Relaxed surfaces of RuIr2Ge7 (I4/mmm)

Miller indices refer to the conventional cell with roughly a = 8.7 Å, c = 8.7 Å. A slab's termination, or an adsorbate's site, needn't be the most stable one. Unless it was free, the lattice is the bulk crystal's, which may come from another functional.

A (111) slab (56 Ge, 16 Ir and 8 Ru atoms), relaxed in RPBE:
80
Lattice="12.4603 0 0 6.1971 10.8099 0 0 0 24.5615" pbc="T T F"
Ge 0.062 0.036 7.362
Ru 2.315 1.341 8.128
Ge 12.483 4.982 8.126
Ge 10.531 8.352 8.126
Ir 10.274 1.333 8.217
Ir 6.267 8.25 8.217
Ge 14.459 8.377 8.152
Ge 4.676 0.763 8.484
Ge 7.881 0.758 8.519
Ge 2.988 3.677 8.484
Ge 9.583 3.701 8.532
Ge 4.577 6.46 8.519
Ge 7.977 6.473 8.532
Ge 12.538 2.404 8.791
Ge 8.321 9.682 8.791
Ge 16.68 9.664 8.826
Ru 10.416 6.035 8.967
Ir 14.566 6.043 9.001
Ir 12.487 9.631 9.001
Ge 12.461 7.22 9.819
Ge 6.308 3.655 9.916
Ir 6.291 1.192 10.537
Ir 4.163 4.865 10.537
Ru 8.406 4.87 10.537
Ge 2.139 1.239 10.571
Ge 10.451 1.213 10.681
Ge 6.25 8.463 10.681
Ge 14.066 4.532 11.011
Ge 10.952 4.553 10.993
Ge 9.397 7.237 10.993
Ge 15.624 7.275 11.014
Ge 10.927 9.949 11.011
Ge 14.082 9.936 11.014
Ge 8.369 2.472 11.434
Ge 6.307 6.032 11.434
Ge 4.202 2.435 11.471
Ir 12.529 2.501 11.453
Ir 8.401 9.626 11.453
Ru 16.606 9.621 11.464
Ge 0.062 0.036 12.237
Ge 12.531 7.26 12.324
Ge 6.285 1.264 13.127
Ge 4.223 4.824 13.127
Ir 12.524 4.795 13.108
Ge 8.39 4.861 13.091
Ir 10.389 8.48 13.108
Ru 14.644 8.484 13.097
Ge 9.429 0.021 13.547
Ge 4.707 8.17 13.547
Ge 3.195 0.059 13.569
Ge 1.64 2.742 13.569
Ge 10.987 2.764 13.551
Ge 7.862 8.157 13.551
Ge 14.602 6.083 13.88
Ge 12.539 9.643 13.88
Ru 4.186 2.426 14.025
Ir 8.43 2.43 14.025
Ir 6.301 6.104 14.025
Ge 10.454 6.057 13.991
Ge 6.284 3.641 14.645
Ge 0.132 0.076 14.743
Ru 2.176 1.261 15.594
Ir 10.487 1.253 15.561
Ir 6.303 8.475 15.561
Ge 14.57 8.442 15.736
Ge 12.514 4.892 15.771
Ge 10.468 8.424 15.771
Ge 4.616 0.823 16.029
Ge 8.015 0.836 16.042
Ge 3.01 3.595 16.029
Ge 4.712 6.537 16.042
Ge 9.605 3.619 16.078
Ge 7.916 6.533 16.078
Ir 14.779 5.962 16.345
Ir 12.523 9.856 16.345
Ge 12.569 2.314 16.436
Ru 10.277 5.955 16.433
Ge 16.791 9.728 16.41
Ge 8.259 9.754 16.436
Ge 12.53 7.26 17.199

A (111) slab with CO added as an adsorbate (1 C, 56 Ge, 16 Ir, 1 O and 8 Ru atoms), relaxed in RPBE with the first 41 atoms held:
82
Lattice="12.4603 0 0 6.1971 10.8099 0 0 0 24.5615" pbc="T T F"
Ge 0.062 0.036 6.112
Ru 2.315 1.341 6.878
Ge 12.483 4.982 6.876
Ge 10.531 8.352 6.876
Ge 14.459 8.377 6.902
Ir 10.274 1.333 6.967
Ir 6.267 8.25 6.967
Ge 4.676 0.763 7.234
Ge 2.988 3.677 7.234
Ge 7.881 0.758 7.269
Ge 9.583 3.701 7.282
Ge 4.577 6.46 7.269
Ge 7.977 6.473 7.282
Ge 12.538 2.404 7.541
Ge 8.321 9.682 7.541
Ge 16.68 9.664 7.576
Ru 10.416 6.035 7.717
Ir 14.566 6.043 7.751
Ir 12.487 9.631 7.751
Ge 12.461 7.22 8.569
Ge 6.308 3.655 8.666
Ge 2.139 1.239 9.321
Ir 6.291 1.192 9.287
Ir 4.163 4.865 9.287
Ru 8.406 4.87 9.287
Ge 10.451 1.213 9.431
Ge 6.25 8.463 9.431
Ge 10.952 4.553 9.743
Ge 9.397 7.237 9.743
Ge 14.066 4.532 9.761
Ge 15.624 7.275 9.764
Ge 10.927 9.949 9.761
Ge 14.082 9.936 9.764
Ge 4.202 2.435 10.221
Ge 8.369 2.472 10.184
Ir 12.529 2.501 10.203
Ge 6.307 6.032 10.184
Ir 8.401 9.626 10.203
Ru 16.606 9.621 10.214
Ge 0.062 0.036 10.987
Ge 12.531 7.26 11.074
Ge 8.389 4.861 11.839
Ru 14.647 8.487 11.836
Ge 6.283 1.262 11.877
Ge 4.219 4.823 11.877
Ir 12.522 4.8 11.86
Ir 10.392 8.476 11.861
Ge 9.429 0.025 12.293
Ge 3.2 0.051 12.322
Ge 1.637 2.75 12.322
Ge 10.993 2.768 12.299
Ge 4.711 8.168 12.293
Ge 7.868 8.16 12.3
Ge 14.595 6.08 12.632
Ge 12.534 9.638 12.631
Ru 4.184 2.424 12.775
Ir 8.43 2.428 12.769
Ir 6.298 6.106 12.769
Ge 10.447 6.053 12.76
Ge 6.28 3.639 13.394
Ge 0.129 0.075 13.495
Ru 2.172 1.258 14.339
Ir 10.486 1.256 14.317
Ir 6.302 8.473 14.317
Ge 14.569 8.441 14.443
Ge 12.488 4.926 14.571
Ge 10.485 8.386 14.571
Ge 4.609 0.813 14.784
Ge 8.015 0.821 14.786
Ge 2.998 3.594 14.785
Ge 9.602 3.589 14.815
Ge 4.697 6.544 14.785
Ge 7.889 6.549 14.817
Ir 14.766 5.969 15.097
Ge 16.781 9.724 15.149
Ir 12.525 9.843 15.097
Ge 12.574 2.328 15.176
Ge 8.272 9.75 15.177
Ru 10.199 5.909 15.335
Ge 12.646 7.328 16.07
C 10.164 5.884 17.257
O 10.12 5.864 18.421

A (111) slab with CO added as an adsorbate (1 C, 56 Ge, 16 Ir, 1 O and 8 Ru atoms), relaxed in RPBE with the first 41 atoms held:
82
Lattice="12.4603 0 0 6.1971 10.8099 0 0 0 24.5615" pbc="T T F"
Ge 0.062 0.036 6.112
Ru 2.315 1.341 6.878
Ge 12.483 4.982 6.876
Ge 10.531 8.352 6.876
Ge 14.459 8.377 6.902
Ir 10.274 1.333 6.967
Ir 6.267 8.25 6.967
Ge 4.676 0.763 7.234
Ge 2.988 3.677 7.234
Ge 7.881 0.758 7.269
Ge 9.583 3.701 7.282
Ge 4.577 6.46 7.269
Ge 7.977 6.473 7.282
Ge 12.538 2.404 7.541
Ge 8.321 9.682 7.541
Ge 16.68 9.664 7.576
Ru 10.416 6.035 7.717
Ir 14.566 6.043 7.751
Ir 12.487 9.631 7.751
Ge 12.461 7.22 8.569
Ge 6.308 3.655 8.666
Ge 2.139 1.239 9.321
Ir 6.291 1.192 9.287
Ir 4.163 4.865 9.287
Ru 8.406 4.87 9.287
Ge 10.451 1.213 9.431
Ge 6.25 8.463 9.431
Ge 10.952 4.553 9.743
Ge 9.397 7.237 9.743
Ge 14.066 4.532 9.761
Ge 15.624 7.275 9.764
Ge 10.927 9.949 9.761
Ge 14.082 9.936 9.764
Ge 4.202 2.435 10.221
Ge 8.369 2.472 10.184
Ir 12.529 2.501 10.203
Ge 6.307 6.032 10.184
Ir 8.401 9.626 10.203
Ru 16.606 9.621 10.214
Ge 0.062 0.036 10.987
Ge 12.531 7.26 11.074
Ir 12.522 4.787 11.849
Ge 8.39 4.862 11.841
Ru 14.637 8.483 11.85
Ge 6.283 1.245 11.872
Ge 4.22 4.823 11.876
Ir 10.393 8.479 11.861
Ge 3.199 0.046 12.32
Ge 9.424 0.008 12.294
Ge 1.643 2.734 12.313
Ge 10.981 2.754 12.293
Ge 4.7 8.168 12.299
Ge 7.87 8.154 12.306
Ge 14.6 6.086 12.626
Ge 10.454 6.064 12.733
Ge 12.538 9.649 12.723
Ru 4.183 2.422 12.768
Ir 8.431 2.427 12.765
Ir 6.298 6.103 12.774
Ge 6.284 3.639 13.384
Ge 0.129 0.071 13.49
Ir 10.484 1.247 14.315
Ru 2.174 1.257 14.347
Ir 6.302 8.475 14.308
Ge 12.509 4.857 14.474
Ge 14.524 8.444 14.513
Ge 10.511 8.422 14.56
Ge 4.595 0.86 14.771
Ge 8.034 0.858 14.768
Ge 2.997 3.597 14.768
Ge 9.617 3.614 14.817
Ge 4.7 6.541 14.784
Ge 7.92 6.54 14.829
Ir 14.759 5.96 15.093
Ge 12.568 2.308 15.181
Ru 10.291 5.946 15.175
Ge 8.27 9.741 15.177
Ge 16.781 9.714 15.156
Ir 12.52 9.954 15.314
Ge 12.538 7.065 16.042
C 12.5 10.001 17.22
O 12.488 10.054 18.382
